Relaxed structures from a DFT study of P on C's site next to a vacancy of Si in SiC (P63mc)

They can include metastable forms and reference structures, such as a clean host or a free molecule. Learned potentials proposed many of the starting structures, and made any amorphous part.

A periodic cell (C79PSi79, net moment 1 μB), relaxed in HSE06:
159
Lattice="-6.1558 10.6622 0 7.6948 -2.6655 -10.0772 -12.3116 -5.3311 0" pbc="T T T"
Si -4.617 -2.674 -10.075
Si -1.536 -2.668 -10.074
Si -9.233 0.022 -10.071
Si -6.153 0 -10.076
Si -3.077 -0.002 -10.076
Si 1.54 2.679 -10.073
Si -0.001 5.352 -10.073
C -6.33 -5.256 -8.274
C -2.907 -5.262 -8.269
C -7.701 -2.654 -8.189
C -4.618 -2.674 -8.188
C -1.539 -2.661 -8.186
C 1.521 -2.663 -8.19
C 4.566 -2.668 -8.191
C -9.234 0.025 -8.18
C -6.149 -0.004 -8.187
C -3.078 -0.001 -8.188
C -0.007 0.009 -8.189
C 3.051 0.006 -8.19
C -7.642 2.66 -8.188
C -4.597 2.664 -8.19
C -1.532 2.673 -8.189
C 1.54 2.685 -8.185
C -6.131 5.331 -8.188
C -3.075 5.332 -8.189
C 0.003 5.356 -8.181
P -10.772 3.195 -8.002
Si -6.151 -3.558 -7.557
Si -3.086 -3.562 -7.555
Si -0.007 -3.556 -7.557
Si -7.691 -0.884 -7.554
Si -4.614 -0.897 -7.559
Si -1.54 -0.887 -7.559
Si 1.523 -0.886 -7.56
Si 4.587 -0.898 -7.558
Si -6.122 1.77 -7.557
Si -3.067 1.776 -7.56
Si 0.004 1.785 -7.56
Si 3.075 1.783 -7.56
Si -7.665 4.43 -7.553
Si -4.604 4.439 -7.557
Si -1.539 4.448 -7.555
Si -3.109 7.107 -7.558
Si -9.135 1.778 -7.49
Si 1.54 4.463 -7.548
Si -0.098 7.109 -7.491
C -7.701 -6.231 -5.668
C -9.233 -3.556 -5.666
C -6.153 -3.567 -5.667
C -3.078 -3.564 -5.664
C -10.772 -0.884 -5.656
C -7.69 -0.898 -5.66
C -4.618 -0.899 -5.666
C -1.541 -0.891 -5.665
C 1.534 -0.889 -5.666
C -6.147 1.771 -5.661
C -3.076 1.773 -5.666
C 0.001 1.779 -5.667
C -7.683 4.432 -5.662
C -4.613 4.44 -5.662
C -1.542 4.44 -5.663
C -6.158 7.105 -5.661
C -3.086 7.108 -5.662
C -12.335 1.755 -5.617
C -9.208 1.754 -5.617
C -10.769 4.404 -5.477
Si -6.163 -5.344 -5.05
Si -7.689 -2.676 -5.044
Si -4.616 -2.677 -5.041
Si -1.541 -2.669 -5.042
Si -9.224 -0.016 -5.021
Si -6.152 -0.006 -5.038
Si -3.083 -0.006 -5.048
Si -0.003 0 -5.047
Si 3.078 -0.004 -5.048
Si -10.771 2.629 -5.009
Si -7.679 2.662 -5.019
Si -4.613 2.663 -5.04
Si -1.541 2.665 -5.047
Si 1.541 2.666 -5.046
Si -9.221 5.32 -5.046
Si -6.152 5.329 -5.037
Si -3.08 5.333 -5.039
Si -0.007 5.316 -5.02
Si -4.623 7.998 -5.038
Si -1.552 7.995 -5.02
C -9.227 -5.334 -3.162
C -10.769 -2.661 -3.161
C -7.689 -2.671 -3.156
C -4.616 -2.669 -3.152
C -3.087 -0.003 -3.163
C -0.002 0.007 -3.158
C -4.62 2.667 -3.154
C -1.544 2.672 -3.162
C -3.08 5.339 -3.152
C -12.313 -0.008 -3.137
C -9.23 -0.006 -3.14
C -6.157 -0.002 -3.15
C -10.771 2.643 -3.12
C -13.855 2.666 -3.138
C -7.688 2.667 -3.137
C -12.314 5.327 -3.146
C -9.224 5.331 -3.143
C -6.153 5.335 -3.146
C -7.695 8 -3.15
C -4.619 8.003 -3.147
Si -1.556 0.895 -2.55
Si -10.759 -4.437 -2.55
Si -7.692 -4.444 -2.52
Si -12.312 -1.783 -2.523
Si -9.224 -1.78 -2.526
Si -6.154 -1.78 -2.521
Si -3.081 -1.777 -2.524
Si -13.851 0.887 -2.513
Si -10.771 0.874 -2.501
Si -7.693 0.888 -2.513
Si -4.62 0.89 -2.522
Si -15.391 3.558 -2.516
Si -12.309 3.55 -2.514
Si -9.233 3.552 -2.513
Si -6.154 3.56 -2.513
Si -3.085 3.561 -2.531
Si -10.77 6.215 -2.523
Si -7.691 6.225 -2.513
Si -4.617 6.227 -2.515
Si -6.158 8.893 -2.525
C -10.745 -4.43 -0.669
C -1.569 0.904 -0.67
C -12.311 -1.783 -0.631
C -9.218 -1.771 -0.641
C -6.153 -1.775 -0.626
C -13.849 0.888 -0.62
C -10.773 0.881 -0.612
C -7.696 0.894 -0.621
C -4.624 0.895 -0.627
C -15.386 3.559 -0.622
C -12.31 3.554 -0.62
C -9.233 3.559 -0.619
C -6.158 3.566 -0.62
C -3.094 3.57 -0.646
C -13.844 6.221 -0.624
C -10.769 6.222 -0.626
C -7.691 6.237 -0.617
C -4.619 6.239 -0.619
C -9.236 8.891 -0.627
C -6.156 8.912 -0.617
Si -0.001 0.064 -0.11
Si -10.762 -2.663 -0.028
Si -7.69 -2.664 -0.001
Si -6.161 0.003 -0.001
Si -3.089 0.004 -0.007
Si -7.695 2.672 0.001
Si -4.622 2.674 -0.002
Si -1.551 2.673 -0.032
Si -15.379 5.333 -0.004
Si -12.305 5.332 -0.001
Si -9.23 5.338 -0.001
Si -3.082 5.339 -0.001
Si -10.772 7.998 -0.002

A periodic cell (C79PSi79, charge -3), relaxed in HSE06:
159
Lattice="-6.1558 10.6622 0 7.6948 -2.6655 -10.0772 -12.3116 -5.3311 0" pbc="T T T"
P -10.772 2.666 -8.723
C -6.175 -5.298 -8.189
C -3.054 -5.292 -8.188
C -7.691 -2.663 -8.184
C -4.618 -2.663 -8.19
C 1.518 -2.666 -8.188
C 4.57 -2.666 -8.192
C -1.537 -2.646 -8.187
C -9.213 -0.032 -8.189
C -6.151 0 -8.188
C -3.078 -0.004 -8.189
C 0.001 0.006 -8.193
C 3.076 0.001 -8.191
C -1.544 2.648 -8.188
C -7.648 2.668 -8.187
C -4.597 2.662 -8.185
C 1.542 2.666 -8.191
C -6.155 5.333 -8.188
C -3.084 5.327 -8.191
C -0.023 5.292 -8.192
Si -4.615 -6.144 -7.566
Si -0.009 -3.553 -7.557
Si -6.165 -3.549 -7.56
Si -3.07 -3.541 -7.562
Si -7.693 -0.897 -7.56
Si -4.619 -0.891 -7.561
Si -1.533 -0.88 -7.553
Si 1.538 -0.887 -7.559
Si 4.621 -0.892 -7.567
Si -9.167 1.742 -7.566
Si -6.138 1.781 -7.561
Si -3.073 1.77 -7.552
Si 0.005 1.779 -7.558
Si 3.08 1.778 -7.561
Si -7.698 4.442 -7.564
Si -4.618 4.441 -7.56
Si -1.545 4.426 -7.564
Si 1.54 4.45 -7.567
Si -3.096 7.11 -7.564
Si -0.069 7.069 -7.57
C -7.693 -6.221 -5.668
C -9.234 -3.554 -5.665
C -6.158 -3.55 -5.659
C -3.079 -3.547 -5.666
C -10.772 -0.885 -5.668
C -7.691 -0.891 -5.659
C -4.618 -0.89 -5.666
C -1.535 -0.883 -5.665
C 1.537 -0.887 -5.669
C -12.324 1.77 -5.664
C -9.219 1.772 -5.66
C -6.147 1.776 -5.659
C -3.075 1.773 -5.66
C 0.002 1.776 -5.668
C -7.694 4.444 -5.66
C -4.619 4.441 -5.661
C -1.545 4.439 -5.668
C -10.772 4.458 -5.66
C -6.16 7.11 -5.662
C -3.085 7.105 -5.668
Si -10.773 2.666 -5.072
Si -6.158 -5.329 -5.037
Si -7.699 -2.668 -5.031
Si -4.618 -2.665 -5.035
Si -1.542 -2.658 -5.029
Si -9.233 -0.002 -5.037
Si -6.154 -0.002 -5.035
Si -3.075 -0.005 -5.028
Si 0.003 0.003 -5.007
Si 3.077 -0.004 -5.034
Si -7.689 2.666 -5.038
Si -4.61 2.663 -5.03
Si -1.533 2.664 -5.03
Si 1.536 2.668 -5.034
Si -9.233 5.338 -5.037
Si -6.157 5.336 -5.033
Si -3.078 5.331 -5.034
Si -0.004 5.328 -5.04
Si -4.617 8.002 -5.031
Si -1.544 7.995 -5.039
C -9.232 -5.338 -3.165
C -10.778 -2.659 -3.164
C -12.313 0 -3.151
C -3.081 -0.01 -3.161
C -13.85 2.665 -3.15
C -10.771 2.666 -3.166
C -1.532 2.669 -3.162
C -7.704 8 -3.161
C -4.61 8.002 -3.163
C -7.702 -2.668 -3.144
C -4.623 -2.668 -3.148
C -9.234 -0.001 -3.149
C -6.157 0 -3.148
C 0.001 0.001 -3.142
C -7.689 2.669 -3.149
C -4.611 2.664 -3.143
C -12.313 5.331 -3.149
C -9.23 5.333 -3.15
C -6.153 5.337 -3.146
C -3.079 5.33 -3.15
Si -10.771 -4.441 -2.462
Si -7.709 -4.45 -2.504
Si -12.311 -1.788 -2.517
Si -9.248 -1.785 -2.503
Si -6.161 -1.78 -2.514
Si -3.072 -1.773 -2.516
Si -13.852 0.888 -2.518
Si -10.776 0.888 -2.524
Si -7.696 0.889 -2.518
Si -4.604 0.882 -2.503
Si -1.538 0.886 -2.459
Si -3.062 3.548 -2.503
Si -15.398 3.561 -2.518
Si -12.312 3.553 -2.524
Si -9.235 3.555 -2.525
Si -6.148 3.56 -2.513
Si -10.772 6.218 -2.518
Si -7.691 6.235 -2.504
Si -4.614 6.237 -2.504
Si -6.157 8.888 -2.459
C -10.584 -4.334 -0.689
C -1.718 0.984 -0.687
C -6.161 8.684 -0.686
C -12.311 -1.776 -0.626
C -6.16 -1.778 -0.621
C -9.219 -1.732 -0.615
C -13.847 0.892 -0.623
C -10.78 0.889 -0.627
C -7.705 0.904 -0.626
C -4.663 0.88 -0.616
C -9.243 3.539 -0.628
C -15.386 3.556 -0.626
C -12.307 3.552 -0.626
C -6.154 3.559 -0.622
C -3.082 3.584 -0.615
C -13.804 6.211 -0.615
C -10.759 6.215 -0.624
C -7.719 6.184 -0.617
C -4.591 6.204 -0.616
C -9.24 8.881 -0.626
Si -10.758 -2.692 -0.026
Si -7.702 -2.67 -0.008
Si -12.316 -0.014 -0.008
Si -9.233 0.016 -0.002
Si -6.175 0.002 -0.003
Si -3.063 0.023 -0.028
Si -1.549 2.629 -0.027
Si -13.861 2.672 -0.008
Si -10.778 2.658 -0.004
Si -7.691 2.673 -0.006
Si -4.607 2.662 -0.01
Si -12.293 5.332 -0.002
Si -9.233 5.315 -0.003
Si -6.149 5.345 -0.01
Si -3.078 5.331 -0.001
Si -15.404 5.358 -0.026
Si -10.764 8.001 -0.008
Si -7.665 7.999 -0.028
Si -4.651 8.008 -0.027

A periodic cell (C79PSi79, charge -2, net moment 1 μB), relaxed in HSE06:
159
Lattice="-6.1558 10.6622 0 7.6948 -2.6655 -10.0772 -12.3116 -5.3311 0" pbc="T T T"
Si -3.072 0.029 -10.075
Si 0.002 0.008 -10.075
Si -4.694 2.699 -10.018
Si -1.461 2.696 -10.014
C -6.16 -5.336 -8.19
C -3.087 -5.333 -8.189
C -7.694 -2.67 -8.193
C -4.617 -2.661 -8.195
C -1.536 -2.666 -8.193
C 1.543 -2.687 -8.2
C 4.613 -2.687 -8.197
C -9.231 -0.004 -8.185
C -6.163 0.001 -8.192
C -3.074 0.007 -8.191
C 0.008 -0.006 -8.185
C 3.079 -0.013 -8.193
C -10.779 2.661 -8.186
C -7.707 2.663 -8.185
C 1.548 2.658 -8.184
C -6.159 5.323 -8.193
C 0.002 5.322 -8.187
C -4.645 2.65 -8.143
C -1.509 2.648 -8.139
C -3.077 5.276 -8.045
Si -4.622 -6.224 -7.559
Si -6.156 -3.558 -7.566
Si -3.075 -3.553 -7.568
Si 0.01 -3.567 -7.57
Si -7.696 -0.893 -7.559
Si -4.616 -0.878 -7.571
Si -1.535 -0.891 -7.562
Si 1.544 -0.918 -7.569
Si 4.613 -0.915 -7.569
Si -9.242 1.775 -7.555
Si -3.077 1.785 -7.55
Si 3.08 1.764 -7.562
Si -7.692 4.447 -7.563
Si 1.533 4.441 -7.559
Si -3.078 7.042 -7.593
Si -0.011 7.094 -7.563
Si -6.172 1.774 -7.539
Si 0.015 1.763 -7.535
Si -4.602 4.449 -7.543
Si -1.554 4.446 -7.54
C -7.694 -6.221 -5.668
C -9.235 -3.561 -5.671
C -6.156 -3.548 -5.679
C -3.079 -3.547 -5.679
C -10.767 -0.892 -5.659
C -7.696 -0.89 -5.666
C -4.618 -0.866 -5.691
C -1.539 -0.888 -5.668
C 1.538 -0.896 -5.668
C -12.311 1.775 -5.658
C -9.239 1.778 -5.657
C -6.172 1.779 -5.653
C -3.077 1.786 -5.658
C -10.776 4.447 -5.661
C -7.702 4.446 -5.663
C -6.151 7.103 -5.671
C -3.075 7.116 -5.66
C 0.01 1.767 -5.645
C -4.639 4.431 -5.634
C -1.512 4.43 -5.631
Si -4.617 -2.638 -5.069
Si -3.076 5.327 -5.064
Si -6.161 -5.322 -5.046
Si -10.769 -2.669 -5.033
Si -7.699 -2.671 -5.045
Si -1.532 -2.67 -5.048
Si -12.306 -0.003 -5.028
Si -9.232 -0.001 -5.034
Si -6.158 0.005 -5.04
Si -3.079 0.009 -5.044
Si 0.002 -0.01 -5.034
Si 3.075 -0.006 -5.044
Si -10.778 2.67 -5.035
Si -7.703 2.672 -5.03
Si -4.625 2.667 -5.029
Si -1.531 2.665 -5.027
Si -9.236 5.343 -5.044
Si -6.158 5.329 -5.032
Si -4.61 7.988 -5.043
Si -1.544 7.995 -5.04
C -9.241 -5.332 -3.154
C -7.708 -2.671 -3.174
C -4.62 -2.606 -3.223
C -6.159 0.016 -3.169
C -3.079 0.011 -3.171
C -3.072 5.333 -3.154
C -12.315 5.353 -3.154
C -9.235 5.355 -3.153
C -7.686 7.989 -3.174
C -10.774 -2.664 -3.146
C -12.302 0.009 -3.139
C -9.232 0.006 -3.146
C -0.005 -0.006 -3.147
C -13.843 2.677 -3.145
C -10.771 2.682 -3.142
C -7.703 2.68 -3.142
C -4.617 2.663 -3.142
C -1.537 2.662 -3.14
C -6.156 5.333 -3.143
C -4.616 7.995 -3.149
Si -10.774 6.309 -2.591
Si -10.782 -4.444 -2.517
Si -7.706 -4.432 -2.518
Si -12.314 -1.774 -2.514
Si -9.23 -1.776 -2.509
Si -6.175 -1.762 -2.509
Si -3.063 -1.767 -2.512
Si -13.848 0.895 -2.521
Si -10.767 0.901 -2.512
Si -7.688 0.893 -2.509
Si -4.617 0.878 -2.52
Si -1.549 0.881 -2.508
Si -15.392 3.555 -2.52
Si -12.307 3.58 -2.512
Si -9.237 3.583 -2.51
Si -6.154 3.557 -2.515
Si -3.077 3.555 -2.52
Si -7.688 6.231 -2.513
Si -4.61 6.219 -2.521
Si -6.161 8.878 -2.51
C -6.3 -1.735 -0.712
C -9.099 8.915 -0.71
C -10.796 -4.44 -0.623
C -12.326 -1.766 -0.622
C -9.277 -1.775 -0.618
C -13.844 0.899 -0.625
C -10.77 0.912 -0.62
C -7.697 0.911 -0.619
C -4.618 0.871 -0.631
C -1.547 0.896 -0.618
C -15.384 3.557 -0.624
C -12.306 3.587 -0.617
C -9.233 3.592 -0.616
C -6.147 3.552 -0.62
C -3.081 3.553 -0.624
C -13.908 6.223 -0.625
C -7.639 6.219 -0.621
C -4.596 6.218 -0.623
C -6.12 8.878 -0.617
P -10.769 6.824 -0.396
Si -10.792 -2.662 -0.002
Si -7.693 -2.641 -0.022
Si -6.15 -0.063 -0.026
Si -3.092 -0.071 -0.023
Si -15.381 -0.002 -0.004
Si -12.307 0.011 -0.005
Si -9.228 0.005 -0.007
Si -0.017 -0.007 -0.005
Si -4.616 2.64 -0.008
Si -16.916 2.664 0
Si -13.847 2.68 -0.002
Si -1.545 2.66 -0.004
Si -15.417 5.335 0
Si -6.13 5.328 0.001
Si -7.7 8.014 -0.018

A periodic cell (C79PSi79, charge -1), relaxed in HSE06:
159
Lattice="-6.1558 10.6622 0 7.6948 -2.6655 -10.0772 -12.3116 -5.3311 0" pbc="T T T"
Si -7.702 -2.653 -10.072
Si -4.618 -2.686 -10.074
Si -1.54 -2.677 -10.071
Si -9.239 0.048 -10.055
Si -6.153 -0.002 -10.074
Si -3.076 -0.004 -10.075
Si -0.003 0.008 -10.073
Si 6.133 0.005 -10.074
Si 1.537 2.692 -10.07
Si 0.004 5.382 -10.06
C -6.192 -5.399 -8.234
C -3.068 -5.445 -8.227
C -7.693 -2.666 -8.186
C -4.619 -2.706 -8.192
C -1.563 -2.705 -8.184
C 1.515 -2.662 -8.188
C 4.553 -2.655 -8.192
C -6.144 -0.013 -8.186
C -3.079 -0.009 -8.187
C -0.016 0.002 -8.185
C 3.047 0.015 -8.19
C -9.244 0.075 -8.168
C -7.621 2.66 -8.192
C -4.591 2.662 -8.19
C -1.526 2.691 -8.187
C 1.536 2.702 -8.181
C -6.134 5.328 -8.191
C -3.077 5.337 -8.189
C 0.02 5.421 -8.17
P -10.75 3.603 -7.871
Si -3.115 -3.661 -7.569
Si -6.14 -3.639 -7.576
Si -0.011 -3.564 -7.559
Si -7.695 -0.876 -7.552
Si -4.615 -0.924 -7.561
Si -1.552 -0.914 -7.56
Si 1.524 -0.884 -7.56
Si 4.6 -0.879 -7.58
Si -6.12 1.764 -7.558
Si -3.062 1.777 -7.56
Si 0.002 1.79 -7.559
Si 3.072 1.79 -7.562
Si -7.676 4.43 -7.574
Si -4.606 4.438 -7.558
Si -1.526 4.482 -7.552
Si -3.106 7.114 -7.556
Si -9.173 1.887 -7.48
Si 1.54 4.496 -7.546
Si -0.05 7.234 -7.477
C -7.704 -6.233 -5.678
C -9.236 -3.556 -5.668
C -6.149 -3.592 -5.677
C -3.083 -3.593 -5.67
C -10.772 -0.878 -5.655
C -7.688 -0.904 -5.66
C -4.617 -0.912 -5.668
C -1.545 -0.903 -5.666
C 1.533 -0.889 -5.665
C -6.143 1.764 -5.66
C -3.074 1.77 -5.666
C -0.001 1.779 -5.667
C -10.766 4.345 -5.676
C -7.679 4.424 -5.67
C -4.614 4.438 -5.661
C -1.542 4.446 -5.66
C -6.159 7.101 -5.66
C -3.091 7.109 -5.657
C -12.335 1.766 -5.602
C -9.204 1.758 -5.603
Si -6.125 -5.39 -5.093
Si -7.681 -2.69 -5.053
Si -4.617 -2.698 -5.054
Si 3.083 -0.006 -5.053
Si -9.256 5.272 -5.081
Si -1.551 -2.685 -5.044
Si -12.319 -0.004 -5.02
Si -9.22 -0.013 -5.023
Si -6.15 -0.014 -5.041
Si -3.084 -0.013 -5.05
Si -0.006 -0.003 -5.048
Si -10.768 2.645 -4.998
Si -7.677 2.659 -5.019
Si -4.612 2.661 -5.039
Si -1.54 2.668 -5.046
Si 1.541 2.67 -5.047
Si -6.158 5.325 -5.038
Si -3.082 5.335 -5.035
Si -4.629 8 -5.033
Si -1.554 7.999 -5.021
C -9.226 -5.335 -3.167
C -10.77 -2.66 -3.164
C -7.687 -2.675 -3.161
C -4.616 -2.675 -3.159
C -6.156 -0.004 -3.15
C -3.088 -0.002 -3.165
C -0.004 0.014 -3.162
C -4.619 2.669 -3.151
C -1.545 2.675 -3.162
C -12.303 5.314 -3.17
C -9.229 5.32 -3.161
C -12.313 -0.008 -3.135
C -9.229 -0.01 -3.138
C -10.769 2.642 -3.113
C -13.858 2.667 -3.134
C -7.684 2.666 -3.133
C -6.155 5.338 -3.144
C -3.084 5.342 -3.147
C -7.694 8.003 -3.145
C -4.627 8.011 -3.137
Si -7.681 -4.453 -2.535
Si -10.759 -4.437 -2.548
Si -12.312 -1.784 -2.515
Si -9.225 -1.785 -2.522
Si -6.152 -1.784 -2.525
Si -3.083 -1.777 -2.524
Si -13.851 0.888 -2.511
Si -10.77 0.873 -2.5
Si -7.694 0.886 -2.512
Si -4.621 0.891 -2.521
Si -1.555 0.898 -2.544
Si -12.308 3.549 -2.515
Si -15.391 3.56 -2.512
Si -9.232 3.552 -2.511
Si -6.154 3.562 -2.509
Si -3.084 3.564 -2.521
Si -10.77 6.206 -2.534
Si -7.7 6.225 -2.519
Si -4.622 6.235 -2.508
Si -6.162 8.914 -2.502
C -10.733 -4.424 -0.679
C -1.577 0.916 -0.673
C -12.311 -1.791 -0.627
C -9.221 -1.776 -0.635
C -6.152 -1.773 -0.629
C -13.849 0.887 -0.619
C -10.773 0.879 -0.611
C -7.699 0.894 -0.617
C -4.628 0.901 -0.626
C -15.384 3.562 -0.619
C -12.309 3.553 -0.619
C -9.232 3.564 -0.615
C -6.162 3.575 -0.616
C -3.095 3.576 -0.638
C -13.836 6.219 -0.634
C -10.768 6.224 -0.631
C -7.692 6.255 -0.615
C -4.623 6.256 -0.61
C -9.239 8.899 -0.627
C -6.157 8.962 -0.579
Si -12.309 -5.18 -0.02
Si -10.757 -2.675 -0.002
Si -7.688 -2.666 -0.004
Si -6.162 0.004 0
Si -3.088 0.013 -0.003
Si -4.624 2.682 0.001
Si -15.375 5.337 -0.004
Si -12.302 5.331 -0.003
Si -9.227 5.348 0
Si -10.771 8.002 -0.003

A periodic cell (C79PSi79, net moment 1 μB), relaxed in HSE06:
159
Lattice="-6.1558 10.6622 0 7.6948 -2.6655 -10.0772 -12.3116 -5.3311 0" pbc="T T T"
Si -6.138 -5.337 -10.074
Si -3.091 -5.331 -10.075
Si -0.008 -5.338 -10.076
Si 4.65 -2.679 -10.074
Si -7.726 2.659 -10.075
Si -4.631 2.663 -10.076
C -6.114 -5.293 -8.163
C -3.111 -5.281 -8.165
C -7.694 -2.666 -8.19
C -1.524 -2.656 -8.191
C 1.582 -2.68 -8.19
C 4.759 -2.683 -8.189
C -4.617 -2.639 -8.189
C -9.25 -0.046 -8.203
C -6.176 0.008 -8.191
C -3.081 0.003 -8.19
C 0.012 -0.014 -8.193
C 3.114 -0.025 -8.189
C -1.552 2.649 -8.19
C 1.543 2.622 -8.196
C -7.838 2.662 -8.19
C -4.661 2.665 -8.187
C -6.18 5.322 -8.188
C -3.072 5.322 -8.191
C 0.008 5.273 -8.201
P -4.609 -6.191 -7.556
Si 0.014 -3.558 -7.561
Si -3.077 -3.513 -7.551
Si -7.708 -0.889 -7.561
Si -4.626 -0.868 -7.558
Si -1.534 -0.884 -7.562
Si 1.561 -0.901 -7.562
Si 4.667 -0.907 -7.553
Si -9.462 1.718 -7.568
Si -6.232 1.781 -7.558
Si -3.101 1.776 -7.559
Si -0.003 1.759 -7.563
Si 3.091 1.756 -7.56
Si -7.737 4.438 -7.554
Si -4.629 4.443 -7.559
Si -1.536 4.426 -7.563
Si 1.539 4.39 -7.57
Si 0.214 7.032 -7.558
Si -3.006 7.097 -7.56
Si -6.15 -3.521 -7.548
C -7.68 -6.221 -5.662
C -9.23 -3.561 -5.665
C -6.158 -3.535 -5.658
C -3.077 -3.535 -5.662
C -10.773 -0.902 -5.672
C -7.703 -0.883 -5.664
C -4.622 -0.878 -5.663
C -1.537 -0.886 -5.668
C 1.547 -0.895 -5.669
C -12.293 1.773 -5.658
C -9.257 1.779 -5.662
C -6.173 1.782 -5.666
C -3.084 1.778 -5.665
C 0 1.77 -5.668
C -7.707 4.447 -5.663
C -4.618 4.443 -5.665
C -1.534 4.438 -5.668
C -10.773 4.493 -5.674
C -6.151 7.107 -5.668
C -3.059 7.103 -5.67
Si -4.604 7.989 -5.052
Si -6.161 -5.305 -5.033
Si -7.702 -2.658 -5.036
Si -4.618 -2.653 -5.034
Si -1.533 -2.661 -5.045
Si -12.304 -0.005 -5.043
Si -9.245 0.001 -5.043
Si -6.165 0.005 -5.04
Si -3.077 0.002 -5.042
Si 0.005 -0.005 -5.048
Si 3.084 -0.007 -5.043
Si -13.834 2.66 -5.047
Si -10.775 2.68 -5.038
Si -7.714 2.665 -5.048
Si -4.624 2.664 -5.044
Si -1.538 2.662 -5.046
Si 1.539 2.658 -5.044
Si -6.158 5.329 -5.045
Si -3.071 5.326 -5.045
Si -9.231 5.358 -5.035
C -9.235 -5.337 -3.154
C -10.774 -2.669 -3.155
C -12.309 -0.002 -3.152
C -3.072 -0.005 -3.152
C 0.004 -0.01 -3.16
C -13.847 2.663 -3.154
C -7.7 2.663 -3.154
C -4.615 2.658 -3.152
C -1.534 2.661 -3.155
C -6.156 5.323 -3.156
C -3.073 5.323 -3.154
C -7.695 7.989 -3.16
C -4.609 7.985 -3.165
C -7.7 -2.666 -3.145
C -4.617 -2.664 -3.146
C -9.237 -0.001 -3.15
C -6.155 -0.002 -3.149
C -10.775 2.679 -3.149
C -12.315 5.335 -3.146
C -9.237 5.333 -3.15
Si -10.775 -4.446 -2.53
Si -7.704 -4.444 -2.514
Si -12.31 -1.778 -2.523
Si -9.241 -1.778 -2.516
Si -6.158 -1.779 -2.516
Si -3.073 -1.782 -2.52
Si -13.849 0.886 -2.523
Si -10.773 0.894 -2.524
Si -7.695 0.886 -2.521
Si -4.61 0.881 -2.518
Si -1.531 0.884 -2.529
Si -15.39 3.547 -2.525
Si -6.155 3.545 -2.524
Si -3.072 3.546 -2.52
Si -12.315 3.557 -2.517
Si -9.233 3.555 -2.518
Si -10.775 6.22 -2.516
Si -7.692 6.212 -2.523
Si -4.614 6.209 -2.527
Si -6.151 8.868 -2.541
C -6.155 8.847 -0.658
C -10.779 -4.439 -0.634
C -12.311 -1.772 -0.626
C -9.243 -1.781 -0.615
C -6.158 -1.787 -0.622
C -13.852 0.888 -0.627
C -10.771 0.891 -0.627
C -7.687 0.879 -0.625
C -4.597 0.871 -0.619
C -1.526 0.886 -0.629
C -15.401 3.548 -0.628
C -9.231 3.546 -0.625
C -6.147 3.535 -0.629
C -3.065 3.542 -0.618
C -12.317 3.553 -0.623
C -13.868 6.211 -0.617
C -10.778 6.212 -0.621
C -7.694 6.198 -0.631
C -4.615 6.199 -0.634
C -9.224 8.873 -0.625
Si -12.311 0.008 -0.002
Si -9.231 0.001 -0.001
Si -6.142 -0.01 -0.001
Si -4.603 2.649 -0.001
Si -13.86 2.666 -0.003
Si -10.775 2.666 -0.002
Si -7.689 2.655 -0.004
Si -9.237 5.32 -0.001
Si -6.152 5.31 -0.007
Si -3.074 5.324 -0.002
Si -10.769 7.989 -0.002
Si -7.689 7.971 -0.008
Si -4.621 7.973 -0.009
Si -6.149 10.623 -0.035
